Relaxed point defects in Zn2TeSe (I-42d)

Each is one defect in a periodic cell, named by the atoms that it adds and removes. Nearby atoms may have rearranged, and its site needn't be the most stable one. Unless it was free, the lattice is the bulk crystal's, which may come from another functional.

Te in place of one Zn atom (Se12Te13Zn23, charge +2), relaxed in r2SCAN:
48
Lattice="2.9444 -8.8333 -5.8867 2.9444 8.8333 -5.8867 8.8333 -2.9444 5.8867" pbc="T T T"
Te 5.911 -2.911 -8.893
Te 5.75 2.995 -8.724
Se 8.952 -0.283 -8.591
Zn 4.312 -4.425 -7.503
Zn 4.334 1.199 -7.274
Zn 7.272 -1.463 -7.214
Se 5.999 -5.619 -6.131
Se 11.794 -0.008 -5.856
Te 2.955 2.943 -5.892
Te 8.85 2.932 -5.876
Se 5.894 5.879 -5.89
Te 8.877 -2.978 -5.848
Se 5.882 -0.018 -5.844
Te 4.677 -7.336 -4.413
Zn 13.026 -4.451 -4.352
Zn 7.26 -4.361 -4.351
Zn 4.527 -1.462 -4.385
Zn 10.428 -1.453 -4.394
Zn 7.245 1.469 -4.407
Zn 4.574 4.391 -4.427
Te 2.922 0.043 -2.952
Se 5.931 2.962 -2.968
Te 8.801 -5.922 -2.944
Se 11.735 -2.958 -2.934
Se 5.868 -2.937 -2.945
Te 8.83 0.002 -2.935
Se 11.788 2.943 -2.93
Zn 10.242 -10.035 -1.57
Zn 4.476 1.615 -1.551
Zn 10.25 -4.288 -1.473
Zn 1.551 -1.642 -1.53
Zn 7.337 -1.596 -1.478
Zn 10.309 1.597 -1.477
Zn 7.375 4.275 -1.473
Zn 7.397 -7.5 -1.413
Zn 4.497 -4.246 -1.422
Te 11.663 5.859 -0.101
Te 11.772 -5.859 -0.003
Se 8.807 -2.934 -0.027
Te 5.854 0.01 -0.002
Se 8.846 2.942 -0.017
Zn 10.126 -7.288 1.401
Zn 10.136 -1.484 1.431
Zn 7.476 1.493 1.43
Zn 7.542 -4.418 1.451
Zn 4.343 -1.549 1.456
Se 8.821 0.022 2.88
Te 5.943 -2.978 2.957

Te in place of one Zn atom (Se12Te13Zn23, charge +1, atomic moments summing to 0.6 μB), relaxed in r2SCAN:
48
Lattice="2.9444 -8.8333 -5.8867 2.9444 8.8333 -5.8867 8.8333 -2.9444 5.8867" pbc="T T T"
Te 5.875 -2.91 -8.909
Te 5.717 3.028 -8.686
Se 8.985 -0.308 -8.575
Zn 4.293 -4.452 -7.533
Zn 4.334 1.205 -7.283
Zn 7.269 -1.478 -7.242
Se 6.024 -5.59 -6.19
Te 8.903 -2.958 -5.853
Se 5.88 -0.031 -5.852
Se 5.861 5.898 -5.877
Se 11.827 -0.026 -5.842
Zn 13.073 -4.392 -4.452
Zn 7.264 -4.351 -4.398
Zn 4.517 -1.478 -4.396
Zn 10.465 -1.459 -4.386
Zn 7.253 1.466 -4.428
Zn 4.548 4.397 -4.427
Te 4.989 -7.038 -4.117
Te 8.789 -5.931 -2.959
Te 2.9 0.007 -2.957
Se 5.923 2.95 -2.989
Se 5.857 -2.957 -2.947
Se 11.745 -2.983 -2.935
Te 8.827 -0.013 -2.948
Se 11.776 2.938 -2.936
Zn 4.44 1.61 -1.581
Zn 10.298 -10.137 -1.507
Zn 10.238 -4.296 -1.491
Zn 1.456 -1.595 -1.466
Zn 7.328 -1.604 -1.483
Zn 10.291 1.6 -1.486
Zn 7.371 4.27 -1.489
Zn 7.426 -7.55 -1.399
Zn 4.426 -4.238 -1.413
Te 5.898 -5.913 -0.029
Te 11.762 -5.875 -0.024
Se 8.792 -2.952 -0.026
Te 5.831 0.008 -0.027
Te 11.767 -0.009 -0.009
Se 8.827 2.933 -0.02
Te 11.723 5.896 -0.043
Zn 10.132 -7.3 1.419
Zn 4.329 -1.555 1.448
Zn 10.134 -1.488 1.434
Zn 7.459 1.48 1.415
Zn 7.508 -4.445 1.455
Te 5.931 -2.978 2.94
Se 8.785 -0.004 2.87

Zn in place of one Se atom (Se11Te12Zn25, charge +2), relaxed in r2SCAN:
48
Lattice="2.9444 -8.8333 -5.8867 2.9444 8.8333 -5.8867 8.8333 -2.9444 5.8867" pbc="T T T"
Te 5.841 -2.944 -8.868
Zn 7.594 -1.55 -7.637
Zn 4.182 1.548 -7.635
Zn 4.446 -4.596 -7.36
Se 5.897 -5.898 -5.888
Te 8.795 -2.933 -5.854
Zn 5.916 0.016 -5.926
Te 2.958 2.926 -5.858
Zn 4.557 -7.393 -4.479
Zn 13.099 -4.392 -4.47
Zn 10.442 -1.432 -4.469
Zn 4.568 4.452 -4.454
Zn 7.201 -4.461 -4.397
Zn 4.329 -1.722 -4.155
Zn 7.451 1.722 -4.115
Se 5.928 -8.804 -2.988
Te 2.994 -5.89 -2.975
Se 11.72 -2.968 -2.991
Se 11.78 2.914 -2.954
Te 8.837 -5.888 -2.936
Se 5.914 -2.986 -2.892
Te 2.941 0.043 -2.928
Te 8.847 -0.048 -2.903
Se 5.846 3.009 -2.9
Zn 10.305 -10.155 -1.502
Zn 7.398 -7.522 -1.473
Zn 10.265 -4.258 -1.464
Zn 1.446 -1.619 -1.493
Zn 10.317 1.625 -1.453
Zn 4.383 -4.272 -1.428
Zn 7.345 -1.619 -1.404
Zn 4.441 1.608 -1.434
Zn 7.384 4.312 -1.447
Se 8.854 -8.832 -0.01
Te 5.885 -5.916 -0.03
Te 11.791 -5.891 -0.049
Se 8.821 -2.963 0.022
Se 2.934 -2.918 -0.012
Te 5.907 0.013 0.02
Se 8.828 2.942 -0.007
Zn 4.311 -1.484 1.449
Zn 10.169 -7.359 1.457
Zn 7.496 -4.438 1.486
Zn 10.126 -1.482 1.474
Zn 7.52 1.486 1.485
Te 5.889 -2.948 2.936
Se 8.845 0.006 2.941
Te 8.823 -2.943 5.852

Zn in place of one Se atom (Se11Te12Zn25, charge +4), loosely relaxed in r2SCAN:
48
Lattice="2.9444 -8.8333 -5.8867 2.9444 8.8333 -5.8867 8.8333 -2.9444 5.8867" pbc="T T T"
Te 5.833 -2.969 -8.879
Zn 4.074 1.626 -7.905
Zn 7.738 -1.685 -7.794
Zn 4.455 -4.624 -7.357
Se 5.881 -5.911 -5.871
Te 8.765 -2.934 -5.843
Zn 4.566 -7.439 -4.476
Zn 13.162 -4.392 -4.49
Zn 10.469 -1.458 -4.536
Zn 4.557 4.586 -4.507
Zn 7.224 -4.515 -4.397
Zn 4.233 1.762 -4.117
Zn 4.221 -1.938 -4.049
Zn 7.647 1.817 -4.024
Se 11.699 -3.025 -3.071
Se 5.967 -8.81 -3.016
Te 3.034 -5.895 -3.006
Te 8.857 -5.918 -2.952
Se 5.953 -3.037 -2.891
Te 8.891 -0.09 -2.923
Te 2.914 -0.019 -2.879
Se 5.874 3.024 -2.897
Zn 10.191 1.779 -1.637
Zn 10.309 -10.181 -1.548
Zn 7.448 -7.565 -1.488
Zn 10.276 -4.277 -1.505
Zn 4.442 -4.335 -1.438
Zn 7.369 -1.647 -1.441
Zn 1.284 -1.818 -1.331
Zn 7.538 4.483 -1.253
Zn 4.478 1.585 -1.247
Te 5.933 -5.954 -0.063
Te 11.798 -5.897 -0.098
Se 3.005 -2.931 -0.052
Te 11.742 -0.03 -0.091
Se 8.887 -8.876 -0.045
Se 8.831 -3 -0.024
Te 5.982 -0.032 0.019
Se 8.865 2.921 0.01
Zn 10.235 -7.414 1.373
Zn 7.506 -4.457 1.43
Zn 4.334 -1.461 1.441
Zn 10.004 -1.516 1.451
Zn 7.535 1.467 1.498
Se 8.882 -5.943 2.856
Te 5.906 -2.975 2.892
Se 8.863 -0.006 2.939
Te 8.838 -2.942 5.826

Zn in place of one Se atom (Se11Te12Zn25, charge -2), relaxed in r2SCAN:
48
Lattice="2.9444 -8.8333 -5.8867 2.9444 8.8333 -5.8867 8.8333 -2.9444 5.8867" pbc="T T T"
Te 5.834 -2.974 -8.902
Zn 6.818 -0.801 -7.642
Zn 4.876 0.848 -7.637
Zn 4.358 -4.495 -7.345
Te 8.557 -2.68 -5.972
Se 5.884 -5.832 -5.923
Se 11.701 -0.018 -5.898
Te 3.193 2.721 -5.926
Te 14.658 -2.917 -5.825
Se 5.881 5.872 -5.813
Zn 5.87 0.026 -5.508
Zn 4.555 -7.259 -4.445
Zn 13.004 -4.466 -4.426
Zn 7.182 -4.305 -4.432
Zn 4.536 -1.512 -4.435
Zn 10.294 -1.47 -4.444
Zn 7.228 1.514 -4.39
Zn 4.552 4.336 -4.376
Se 5.883 -8.761 -3.005
Te 2.94 -5.817 -2.958
Te 8.796 -5.834 -2.981
Se 11.7 -2.945 -3.021
Te 2.88 -0.042 -2.852
Te 8.814 5.905 -2.897
Se 5.84 -2.995 -2.834
Te 8.877 0.039 -2.839
Se 11.77 2.943 -2.841
Se 5.929 3.022 -2.816
Zn 10.289 -10.138 -1.466
Zn 7.322 -7.45 -1.473
Zn 10.308 -4.26 -1.472
Zn 7.362 -1.617 -1.475
Zn 4.401 1.623 -1.5
Zn 4.44 -4.329 -1.354
Zn 1.448 -1.595 -1.36
Zn 10.425 1.482 -1.339
Zn 7.232 4.447 -1.334
Te 11.657 -5.931 0.037
Se 8.877 -2.895 0.027
Te 5.883 0.005 0.003
Se 8.792 2.926 -0.041
Te 5.994 -5.844 0.113
Zn 10.059 -7.369 1.482
Zn 7.577 -4.362 1.53
Zn 4.28 -1.45 1.492
Zn 10.262 -1.446 1.488
Zn 7.48 1.499 1.477
Se 8.83 0.012 2.931

Zn in place of one Se atom (Se11Te12Zn25, charge -4), loosely relaxed in r2SCAN:
48
Lattice="2.9444 -8.8333 -5.8867 2.9444 8.8333 -5.8867 8.8333 -2.9444 5.8867" pbc="T T T"
Se 8.8 -0.01 -8.851
Te 5.842 2.966 -8.837
Te 5.905 -2.84 -8.734
Zn 4.663 0.916 -7.46
Zn 4.386 -4.467 -7.384
Zn 6.584 -0.461 -6.656
Te 8.72 -2.877 -5.988
Se 5.875 -5.861 -5.899
Se 11.707 -0.01 -5.915
Se 5.885 5.88 -5.852
Te 2.928 -2.951 -5.807
Te 14.671 -2.931 -5.842
Te 8.888 2.92 -5.803
Zn 4.844 0.537 -5.096
Zn 5.417 -1.8 -4.907
Zn 7.154 1.085 -4.724
Zn 10.314 -1.526 -4.487
Zn 4.584 -7.327 -4.382
Zn 13.089 -4.496 -4.365
Zn 7.324 -4.435 -4.438
Zn 4.466 4.435 -4.302
Se 11.698 -2.948 -3.06
Te 8.887 -5.91 -2.927
Te 2.945 -0.027 -2.938
Te 8.871 0.022 -2.921
Se 5.934 2.988 -2.917
Se 5.977 -3.105 -2.816
Zn 4.399 1.67 -1.551
Zn 10.275 -10.169 -1.47
Zn 7.289 -7.494 -1.541
Zn 10.403 -4.275 -1.458
Zn 7.441 -1.642 -1.499
Zn 4.411 -4.365 -1.392
Zn 1.474 -1.558 -1.427
Zn 10.275 1.667 -1.43
Zn 7.261 4.353 -1.419
Te 5.916 -0.004 -0.06
Te 11.797 0.101 -0.068
Se 8.928 -2.905 0.016
Se 8.774 2.973 0.005
Zn 10.124 -7.365 1.434
Zn 7.55 -4.377 1.445
Zn 4.265 -1.393 1.459
Zn 10.292 -1.395 1.478
Zn 7.5 1.447 1.454
Te 5.883 -2.928 2.924
Se 8.827 -0.009 2.946
Se 8.829 -5.858 2.963

Zn in place of one Se atom (Se11Te12Zn25, charge +3, atomic moments summing to 0.5 μB), relaxed in r2SCAN:
48
Lattice="2.9444 -8.8333 -5.8867 2.9444 8.8333 -5.8867 8.8333 -2.9444 5.8867" pbc="T T T"
Te 5.827 -2.944 -8.865
Zn 7.721 -1.668 -7.757
Zn 4.111 1.611 -7.801
Zn 4.431 -4.58 -7.335
Se 5.863 -5.874 -5.85
Te 8.798 -2.958 -5.855
Te 2.97 2.876 -5.856
Te 8.833 2.879 -5.897
Zn 4.808 1.133 -4.633
Zn 4.558 -7.416 -4.46
Zn 13.15 -4.386 -4.504
Zn 10.449 -1.442 -4.504
Zn 7.188 -4.451 -4.378
Zn 4.553 4.508 -4.439
Zn 7.399 1.629 -4.183
Zn 4.309 -1.755 -4.108
Se 5.956 -8.807 -3.005
Te 3.011 -5.881 -2.991
Se 11.717 -2.995 -3.046
Te 8.826 -5.881 -2.934
Se 5.914 -2.983 -2.868
Te 8.866 -0.059 -2.921
Te 2.911 0.077 -2.872
Se 5.83 3.019 -2.878
Zn 10.279 1.677 -1.553
Zn 10.303 -10.167 -1.536
Zn 7.407 -7.531 -1.471
Zn 10.271 -4.255 -1.489
Zn 4.424 -4.315 -1.42
Zn 1.402 -1.733 -1.42
Zn 7.371 -1.622 -1.422
Zn 7.444 4.329 -1.389
Zn 4.44 1.654 -1.324
Se 8.871 -8.849 -0.032
Te 11.796 -5.848 -0.048
Se 8.814 -2.987 0.01
Se 2.969 -2.944 -0.014
Te 5.94 0.009 0.005
Se 8.872 2.915 -0.002
Zn 10.208 -7.378 1.407
Zn 4.328 -1.462 1.431
Zn 7.479 -4.449 1.478
Zn 10.037 -1.494 1.476
Zn 7.505 1.502 1.493
Se 8.869 -5.931 2.895
Te 5.882 -2.958 2.921
Se 8.841 0.028 2.944
Te 8.858 -2.933 5.819

Zn in place of one Se atom (Se11Te12Zn25, charge -1, atomic moments summing to 0.5 μB), relaxed in r2SCAN:
48
Lattice="2.9444 -8.8333 -5.8867 2.9444 8.8333 -5.8867 8.8333 -2.9444 5.8867" pbc="T T T"
Te 5.825 -2.99 -8.941
Zn 6.829 -0.86 -7.712
Zn 4.836 0.873 -7.685
Zn 4.371 -4.488 -7.339
Te 8.576 -2.674 -5.976
Te 3.172 2.704 -5.952
Se 5.893 -5.803 -5.905
Te 14.661 -2.903 -5.858
Te 2.94 -2.888 -5.826
Te 8.817 2.898 -5.768
Se 5.858 5.873 -5.843
Zn 5.883 0.02 -5.575
Zn 4.565 -7.264 -4.478
Zn 13.017 -4.456 -4.465
Zn 10.335 -1.434 -4.475
Zn 7.227 -4.311 -4.424
Zn 4.542 4.324 -4.418
Zn 4.582 -1.462 -4.222
Zn 7.183 1.45 -4.188
Se 5.867 -8.76 -3.014
Te 2.945 -5.829 -2.99
Se 11.698 -2.953 -3.049
Te 8.812 -5.832 -2.949
Se 11.761 2.935 -2.877
Te 8.801 5.914 -2.915
Se 5.878 -3.013 -2.805
Te 2.884 0.007 -2.823
Te 8.886 -0.014 -2.809
Se 5.889 3.031 -2.806
Zn 10.295 -10.125 -1.499
Zn 7.314 -7.451 -1.477
Zn 10.318 -4.249 -1.459
Zn 4.405 -4.34 -1.366
Zn 1.418 -1.6 -1.389
Zn 7.366 -1.639 -1.414
Zn 10.423 1.502 -1.357
Zn 4.405 1.646 -1.44
Zn 7.255 4.447 -1.35
Se 8.79 2.926 -0.053
Se 8.8 -8.805 -0.027
Te 5.881 0.007 0.022
Se 8.851 -2.946 0.063
Zn 10.121 -7.323 1.455
Zn 7.495 -4.419 1.516
Zn 4.253 -1.458 1.473
Zn 10.241 -1.448 1.476
Zn 7.483 1.506 1.482
Se 8.847 0.03 2.927

Zn in place of one Se atom (Se11Te12Zn25, charge -3, atomic moments summing to 0.5 μB), loosely relaxed in r2SCAN:
48
Lattice="2.9444 -8.8333 -5.8867 2.9444 8.8333 -5.8867 8.8333 -2.9444 5.8867" pbc="T T T"
Te 5.822 -2.945 -8.852
Se 8.745 -0.014 -8.814
Zn 4.724 0.98 -7.539
Zn 4.349 -4.553 -7.399
Zn 6.196 -1.062 -6.94
Te 3.058 2.966 -5.951
Se 5.887 -5.87 -5.923
Te 14.705 -2.922 -5.872
Te 8.656 -2.776 -5.95
Se 11.706 -0.013 -5.916
Te 8.866 2.915 -5.786
Zn 5.369 0.485 -5.301
Zn 5.134 -1.824 -4.743
Zn 10.294 -1.462 -4.454
Zn 4.602 -7.33 -4.402
Zn 7.313 -4.426 -4.443
Zn 13.059 -4.428 -4.42
Zn 4.56 4.427 -4.387
Zn 7.157 1.5 -4.281
Se 11.696 -2.913 -3.062
Te 2.931 -5.832 -2.988
Te 3.08 -0.065 -3.04
Te 8.865 -5.919 -2.935
Se 5.967 -3.112 -2.8
Te 8.877 0.058 -2.839
Se 5.921 3.12 -2.786
Zn 10.279 -10.171 -1.475
Zn 7.274 -7.514 -1.529
Zn 10.371 -4.257 -1.492
Zn 7.404 -1.625 -1.459
Zn 1.526 -1.51 -1.502
Zn 4.411 1.635 -1.543
Zn 4.399 -4.354 -1.363
Zn 10.359 1.65 -1.373
Zn 7.299 4.467 -1.312
Te 11.724 -5.933 0.014
Se 2.948 -2.909 0.023
Se 8.912 -2.916 0.016
Te 5.893 0.002 -0.026
Se 8.783 2.974 0.002
Zn 10.092 -7.359 1.433
Zn 7.54 -4.384 1.46
Zn 4.239 -1.372 1.508
Zn 10.334 -1.448 1.456
Zn 7.506 1.448 1.457
Te 5.87 -2.923 2.935
Se 8.837 -0.062 2.902
Se 8.842 -5.852 2.968

Zn in place of one Te atom (Se12Te11Zn25, charge +2), relaxed in r2SCAN:
48
Lattice="2.9444 -8.8333 -5.8867 2.9444 8.8333 -5.8867 8.8333 -2.9444 5.8867" pbc="T T T"
Te 5.898 -2.922 -8.859
Se 8.846 -0.025 -8.815
Te 5.852 2.91 -8.844
Zn 4.382 -4.506 -7.344
Zn 7.32 -1.307 -7.34
Zn 4.418 1.291 -7.333
Se 5.895 -5.861 -5.929
Te 8.812 -2.933 -5.91
Se 5.867 -0.01 -5.86
Se 11.779 -0.021 -5.862
Te 8.813 2.93 -5.887
Se 5.865 5.855 -5.851
Zn 7.223 -4.384 -4.412
Zn 4.534 -1.461 -4.382
Zn 10.392 -1.486 -4.418
Zn 7.212 1.46 -4.407
Zn 4.518 4.359 -4.411
Zn 12.923 -4.594 -4.274
Zn 4.874 -7.063 -4.139
Te 8.818 -5.889 -2.953
Se 11.779 -2.928 -2.974
Te 8.812 -0.016 -2.952
Se 11.762 2.916 -2.951
Te 8.836 5.832 -2.965
Se 5.858 -2.956 -2.942
Te 2.891 0.035 -2.908
Se 5.877 2.932 -2.949
Zn 10.08 -9.959 -1.694
Zn 1.635 -1.802 -1.616
Zn 4.408 -4.293 -1.473
Zn 10.292 -4.27 -1.503
Zn 7.34 -1.627 -1.488
Zn 10.301 1.544 -1.484
Zn 4.443 1.605 -1.465
Zn 7.304 4.268 -1.468
Zn 7.371 -7.486 -1.45
Zn 11.208 5.323 -0.579
Te 11.771 -5.848 -0.004
Se 8.826 -2.949 -0.035
Te 5.889 -0.016 -0.005
Te 11.772 -0.031 -0.012
Se 8.812 2.911 -0.04
Zn 10.21 -7.356 1.423
Zn 7.53 -4.438 1.402
Zn 4.265 -1.455 1.433
Zn 10.14 -1.495 1.426
Zn 7.467 1.45 1.482
Se 8.854 -0.013 2.946

Zn in place of one Te atom (Se12Te11Zn25, charge -2), relaxed in r2SCAN:
48
Lattice="2.9444 -8.8333 -5.8867 2.9444 8.8333 -5.8867 8.8333 -2.9444 5.8867" pbc="T T T"
Te 5.82 -2.806 -9.016
Zn 4.46 -4.452 -7.547
Zn 7.388 -1.362 -7.467
Zn 4.409 1.302 -7.426
Se 5.933 -5.793 -6.049
Te 8.828 -2.972 -5.926
Se 5.9 -0.036 -5.94
Te 8.884 2.904 -5.864
Se 11.681 0.059 -5.787
Se 6.071 5.751 -5.817
Zn 3.9 -7.049 -5.482
Zn 12.843 -4.189 -4.743
Zn 4.548 -1.488 -4.471
Zn 7.196 1.459 -4.454
Zn 7.23 -4.442 -4.439
Zn 10.383 -1.486 -4.386
Zn 4.523 4.447 -4.423
Te 2.977 -6.005 -3.06
Se 5.841 -8.853 -3.031
Se 5.875 -2.992 -2.971
Te 2.957 -0.054 -2.971
Se 5.883 2.947 -2.978
Te 8.794 -5.938 -2.945
Se 11.656 -2.976 -2.893
Te 8.767 -0.015 -2.924
Zn 7.283 -7.608 -1.538
Zn 4.433 -4.42 -1.53
Zn 4.418 1.582 -1.543
Zn 10.321 1.614 -1.497
Zn 7.399 4.259 -1.511
Zn 10.229 -4.314 -1.421
Zn 7.307 -1.649 -1.445
Zn 1.655 -1.463 -1.059
Zn 10.521 -10.133 -0.891
Te 11.761 -5.942 -0.016
Se 8.777 -2.969 0.045
Te 5.806 -0.069 0.019
Te 11.787 -0.032 -0.023
Se 8.709 2.802 -0.032
Zn 11.672 5.535 -0.047
Zn 10.161 -1.473 1.491
Zn 7.451 1.36 1.478
Zn 10.119 -7.351 1.58
Zn 7.505 -4.457 1.592
Zn 4.337 -1.567 1.653
Se 8.813 -0.036 2.96
Se 8.909 -5.846 3.058
Te 6.075 -2.895 3.16

Zn in place of one Te atom (Se12Te11Zn25, charge -4), loosely relaxed in r2SCAN:
48
Lattice="2.9444 -8.8333 -5.8867 2.9444 8.8333 -5.8867 8.8333 -2.9444 5.8867" pbc="T T T"
Se 8.771 0.021 -8.864
Te 5.899 -2.9 -8.832
Zn 4.509 -4.574 -7.393
Zn 7.461 -1.354 -7.382
Zn 4.44 1.417 -7.379
Se 5.858 -5.946 -5.9
Te 8.883 -2.972 -5.868
Se 5.902 -0.022 -5.912
Se 11.736 -0.007 -5.868
Se 5.925 5.813 -5.883
Zn 3.679 -8.172 -5.178
Zn 7.208 -4.49 -4.503
Zn 13.561 -3.795 -4.377
Zn 4.541 -1.474 -4.441
Zn 10.476 -1.482 -4.378
Zn 7.217 1.464 -4.445
Zn 4.532 4.445 -4.41
Te 2.989 -6.015 -3.084
Se 5.872 -2.999 -2.974
Te 2.95 -0.022 -2.957
Se 5.894 2.942 -2.971
Te 8.815 -5.927 -2.95
Te 8.796 -0.02 -2.931
Se 11.719 -2.923 -2.819
Zn 4.293 -4.379 -1.562
Zn 7.321 -7.622 -1.505
Zn 7.296 -1.641 -1.46
Zn 4.38 1.653 -1.502
Zn 10.283 1.689 -1.507
Zn 7.435 4.266 -1.528
Zn 10.255 -4.3 -1.429
Zn 10.95 -9.932 -0.883
Zn 1.531 -1.155 -0.856
Zn 10.98 5.317 -0.85
Te 5.873 -5.913 -0.048
Te 11.764 -5.938 -0.001
Se 8.766 -2.967 0.037
Te 5.815 -0.033 -0.002
Te 11.759 0.022 -0.012
Se 8.826 2.959 -0.011
Zn 7.502 1.48 1.36
Zn 10.089 -7.423 1.546
Zn 7.422 -4.492 1.536
Zn 10.165 -1.469 1.494
Zn 4.21 -1.535 1.569
Se 8.855 -5.89 2.937
Se 8.849 0.075 2.865
Te 5.944 -2.892 2.984

Zn in place of one Te atom (Se12Te11Zn25, charge +1, atomic moments summing to 0.5 μB), relaxed in r2SCAN:
48
Lattice="2.9444 -8.8333 -5.8867 2.9444 8.8333 -5.8867 8.8333 -2.9444 5.8867" pbc="T T T"
Te 5.838 -2.866 -8.921
Te 5.85 2.881 -8.859
Se 8.851 -0.067 -8.847
Zn 4.402 -4.498 -7.404
Zn 7.315 -1.355 -7.366
Zn 4.375 1.293 -7.336
Se 5.892 -5.875 -5.947
Te 8.813 -2.961 -5.916
Se 5.878 -0.014 -5.902
Se 11.767 -0.037 -5.864
Te 8.815 2.915 -5.912
Se 5.854 5.882 -5.914
Zn 7.228 -4.415 -4.416
Zn 12.935 -4.333 -4.424
Zn 4.57 -1.489 -4.429
Zn 10.371 -1.49 -4.41
Zn 7.19 1.468 -4.425
Zn 4.523 4.433 -4.423
Zn 4.856 -7.111 -4.177
Te 8.823 -5.914 -2.951
Se 5.868 -2.978 -2.951
Te 2.964 0.009 -2.981
Te 8.792 0 -2.955
Se 11.793 2.908 -2.952
Se 5.86 2.951 -2.966
Se 11.684 -2.923 -2.903
Te 8.841 5.808 -2.94
Zn 10.118 -10.055 -1.618
Zn 7.365 -7.521 -1.48
Zn 4.386 -4.295 -1.484
Zn 10.257 -4.295 -1.451
Zn 1.493 -1.56 -1.523
Zn 7.341 -1.635 -1.489
Zn 4.439 1.587 -1.499
Zn 10.296 1.585 -1.501
Zn 7.322 4.22 -1.453
Zn 11.491 5.478 -0.244
Te 11.774 -5.892 -0.007
Se 8.792 -2.964 -0.002
Te 5.885 -0.025 -0.006
Te 11.766 0.003 -0.008
Se 8.804 2.893 -0.007
Zn 10.181 -7.365 1.444
Zn 7.521 -4.486 1.446
Zn 4.292 -1.525 1.416
Zn 10.165 -1.508 1.43
Zn 7.487 1.422 1.483
Se 8.851 -0.059 2.968

Zn in place of one Te atom (Se12Te11Zn25, charge -1, atomic moments summing to 0.5 μB), relaxed in r2SCAN:
48
Lattice="2.9444 -8.8333 -5.8867 2.9444 8.8333 -5.8867 8.8333 -2.9444 5.8867" pbc="T T T"
Te 5.9 -2.877 -8.906
Te 5.881 2.87 -8.884
Zn 4.473 -4.487 -7.471
Zn 7.426 -1.326 -7.398
Zn 4.4 1.264 -7.404
Se 5.88 -5.869 -5.98
Te 8.818 -2.99 -5.894
Se 5.892 -0.035 -5.903
Te 2.968 2.907 -5.91
Te 8.854 2.929 -5.852
Se 11.712 0.023 -5.848
Se 6.001 5.818 -5.804
Zn 3.707 -6.88 -5.402
Zn 13.073 -4.438 -4.566
Zn 7.183 -4.445 -4.42
Zn 4.532 -1.479 -4.431
Zn 10.425 -1.524 -4.413
Zn 7.201 1.456 -4.424
Zn 4.55 4.405 -4.414
Se 5.822 -8.828 -3.009
Se 5.865 -2.971 -2.954
Se 11.746 -3.017 -2.959
Te 8.782 -5.924 -2.944
Te 2.892 -0.061 -2.917
Te 8.801 -0.049 -2.949
Se 5.897 2.937 -2.94
Se 11.805 2.929 -2.886
Zn 7.277 -7.587 -1.525
Zn 4.424 -4.349 -1.494
Zn 10.27 -4.318 -1.471
Zn 4.403 1.57 -1.521
Zn 10.301 1.564 -1.496
Zn 7.401 4.28 -1.478
Zn 7.325 -1.646 -1.449
Zn 10.602 -9.961 -1.152
Zn 1.463 -1.659 -1.25
Zn 11.606 5.603 -0.139
Te 11.769 -5.931 -0.011
Se 8.811 -2.976 0.013
Te 5.826 -0.062 0.016
Se 8.773 2.838 -0.034
Zn 7.429 1.437 1.443
Zn 10.12 -7.374 1.522
Zn 10.179 -1.495 1.461
Zn 7.503 -4.422 1.557
Zn 4.327 -1.508 1.667
Se 8.861 0.043 2.87
Te 6.094 -2.885 3.169

Zn in place of one Te atom (Se12Te11Zn25, charge -3, atomic moments summing to 0.5 μB), loosely relaxed in r2SCAN:
48
Lattice="2.9444 -8.8333 -5.8867 2.9444 8.8333 -5.8867 8.8333 -2.9444 5.8867" pbc="T T T"
Te 5.851 -2.873 -8.903
Zn 4.433 1.339 -7.453
Zn 4.468 -4.514 -7.448
Zn 7.413 -1.334 -7.424
Se 5.91 -5.883 -5.999
Te 8.841 -2.975 -5.912
Se 5.89 -0.026 -5.933
Se 11.722 0.055 -5.826
Se 5.968 5.794 -5.844
Zn 4.137 -7.651 -5.42
Zn 13.006 -4.342 -4.56
Zn 7.202 -4.454 -4.459
Zn 4.537 -1.477 -4.457
Zn 7.224 1.455 -4.466
Zn 10.445 -1.493 -4.417
Zn 4.513 4.433 -4.428
Te 2.998 -6.044 -3.111
Se 5.832 -8.828 -3.008
Se 5.857 -2.992 -2.973
Te 2.947 -0.023 -2.977
Se 5.915 2.953 -2.993
Te 8.776 -5.93 -2.936
Se 11.683 -2.991 -2.889
Te 8.79 -0.031 -2.94
Zn 4.323 -4.407 -1.559
Zn 4.43 1.618 -1.567
Zn 7.269 -7.607 -1.49
Zn 7.3 -1.645 -1.452
Zn 10.309 1.647 -1.518
Zn 7.432 4.294 -1.535
Zn 10.24 -4.309 -1.419
Zn 10.807 -9.889 -0.95
Zn 1.66 -1.144 -0.815
Zn 11.276 5.552 -0.311
Te 5.895 -5.888 -0.005
Te 11.752 -5.944 0.006
Se 8.761 -2.975 0.042
Te 5.777 -0.076 0.003
Te 11.778 -0.025 -0.045
Se 8.712 2.825 -0.037
Zn 7.405 1.412 1.414
Zn 10.157 -1.476 1.47
Zn 10.089 -7.373 1.624
Zn 7.46 -4.475 1.601
Zn 4.273 -1.606 1.649
Se 8.842 0.066 2.865
Se 8.895 -5.823 3.058
Te 6.049 -2.863 3.109
